Relaxed structures from a DFT study of the Σ9 (111)/(-1-15)[1-10] asymmetric tilt grain boundary in fcc Ir

They can include metastable forms and reference structures, such as a clean host or a free molecule. Learned potentials proposed many of the starting structures, and made any amorphous part.

One form of the boundary (Ir36), relaxed in r2SCAN:
{"group": "C2/m", "cell": {"a": 14.127, "b": 2.719, "c": 27.269, "beta": 94.52}, "sites": [["Ir", "4i", 0.0195, 0.5, 0.1218], ["Ir", "4i", 0.0212, 0, 0.7983], ["Ir", "4i", 0.0281, 0, 0.4334], ["Ir", "4i", 0.0367, 0.5, 0.6481], ["Ir", "4i", 0.0623, 0, 0.0405], ["Ir", "4i", 0.0837, 0, 0.2906], ["Ir", "4i", 0.0957, 0.5, 0.5147], ["Ir", "4i", 0.1044, 0.5, 0.9585], ["Ir", "4i", 0.1145, 0, 0.7228], ["Ir", "4i", 0.1407, 0.5, 0.2079], ["Ir", "4i", 0.1468, 0.5, 0.3766], ["Ir", "4i", 0.1483, 0, 0.8777], ["Ir", "4i", 0.1625, 0, 0.5957], ["Ir", "4i", 0.1847, 0, 0.1232], ["Ir", "4i", 0.1942, 0.5, 0.7976], ["Ir", "4i", 0.2159, 0, 0.4588], ["Ir", "4i", 0.2279, 0.5, 0.0405], ["Ir", "4i", 0.2347, 0.5, 0.6766]]}

One form of the boundary (Ir36), relaxed in r2SCAN:
{"group": "C2/m", "cell": {"a": 14.127, "b": 2.719, "c": 27.412, "beta": 97.76}, "sites": [["Ir", "4i", 0.0205, 0.5, 0.7836], ["Ir", "4i", 0.0259, 0, 0.9352], ["Ir", "4i", 0.0334, 0, 0.6237], ["Ir", "4i", 0.0579, 0, 0.2954], ["Ir", "4i", 0.0599, 0.5, 0.1396], ["Ir", "4i", 0.0667, 0.5, 0.5404], ["Ir", "4i", 0.0988, 0.5, 0.0163], ["Ir", "4i", 0.0994, 0, 0.4592], ["Ir", "4i", 0.1109, 0.5, 0.7051], ["Ir", "4i", 0.1345, 0.5, 0.377], ["Ir", "4i", 0.1355, 0.5, 0.8734], ["Ir", "4i", 0.15, 0, 0.2152], ["Ir", "4i", 0.1795, 0, 0.0973], ["Ir", "4i", 0.1846, 0, 0.7895], ["Ir", "4i", 0.1993, 0.5, 0.6217], ["Ir", "4i", 0.2113, 0, 0.9586], ["Ir", "4i", 0.2261, 0.5, 0.2954], ["Ir", "4i", 0.2332, 0, 0.5401]]}

One form of the boundary (Ir36), relaxed in r2SCAN:
{"group": "C2/m", "cell": {"a": 14.127, "b": 2.719, "c": 27.755, "beta": 99.43}, "sites": [["Ir", "2b", 0, 0.5, 0], ["Ir", "2d", 0, 0.5, 0.5], ["Ir", "4i", 0.0063, 0, 0.8361], ["Ir", "4i", 0.0294, 0, 0.4186], ["Ir", "4i", 0.0602, 0.5, 0.3373], ["Ir", "4i", 0.0729, 0.5, 0.2434], ["Ir", "4i", 0.0808, 0, 0.0812], ["Ir", "4i", 0.0811, 0, 0.7205], ["Ir", "4i", 0.0844, 0.5, 0.919], ["Ir", "4i", 0.1159, 0.5, 0.6368], ["Ir", "4i", 0.1461, 0, 0.5555], ["Ir", "4i", 0.1623, 0.5, 0.1619], ["Ir", "4i", 0.1666, 0, 0.0013], ["Ir", "4i", 0.1702, 0.5, 0.8397], ["Ir", "4i", 0.1759, 0.5, 0.4746], ["Ir", "4i", 0.2042, 0, 0.3939], ["Ir", "4i", 0.2359, 0.5, 0.3152], ["Ir", "4i", 0.2477, 0.5, 0.762], ["Ir", "4i", 0.2494, 0.5, 0.0808]]}
